Relaxed structures from a DFT study of the gas-phase reaction MoO2Br2 + SiH(NH2)3 → MoH(O)2Br + SiBr(NH2)3; second reactant: a molecular model of a hydride on nitride, surface modeled: silicon nitride

They can include metastable forms and fragments. Learned potentials proposed many of the starting structures.

A free molecule (1 Br, 6 H, 3 N and 1 Si atoms, singlet), relaxed in ωB97X-D3(BJ):
11
pbc="F F F"
N 0.012 -0.539 -1.566
H -0.767 -0.665 -2.192
H 0.854 -0.259 -2.045
Si -0.238 -0.137 0.073
N -0.473 1.462 0.62
H -1.386 1.886 0.599
H 0.272 2.139 0.575
N 1.133 -0.708 0.899
H 1.539 -1.596 0.65
H 1.265 -0.484 1.873
Br -2.21 -1.099 0.517

The products' complex (2 Br, 7 H, 1 Mo, 3 N, 2 O and 1 Si atoms, singlet), relaxed in ωB97X-D3(BJ):
16
pbc="F F F"
Mo 1.273 -0.815 1.132
Br -0.382 -0.816 3.022
Br -2.93 1.236 -0.582
O 2.59 0.033 1.721
O 1.711 -2.42 0.947
N -0.233 0.76 -2.137
H -0.781 1.188 -2.864
H 0.704 0.511 -2.411
Si -0.855 0.495 -0.597
H 1.527 -0.387 -0.511
N 0.071 1.243 0.675
H -0.415 1.483 1.532
H 0.687 1.997 0.397
N -0.795 -1.17 -0.091
H -0.696 -1.859 -0.826
H -1.477 -1.479 0.593

The reactants' complex (2 Br, 7 H, 1 Mo, 3 N, 2 O and 1 Si atoms, singlet), relaxed in ωB97X-D3(BJ):
16
pbc="F F F"
Mo 2.125 0.372 -0.906
Br 0.851 2.093 -2.202
Br 3.739 0.311 -2.723
O 3.071 0.793 0.397
O 1.685 -1.238 -0.78
N -2.535 0.301 0.692
H -3.199 0.775 0.103
H -2.779 0.329 1.668
Si -1.065 -0.307 0.096
H -1.174 -0.34 -1.375
N -0.657 -1.712 0.97
H 0.222 -2.169 0.772
H -1.385 -2.38 1.173
N 0.342 0.775 0.425
H 0.098 1.754 0.307
H 0.662 0.643 1.383
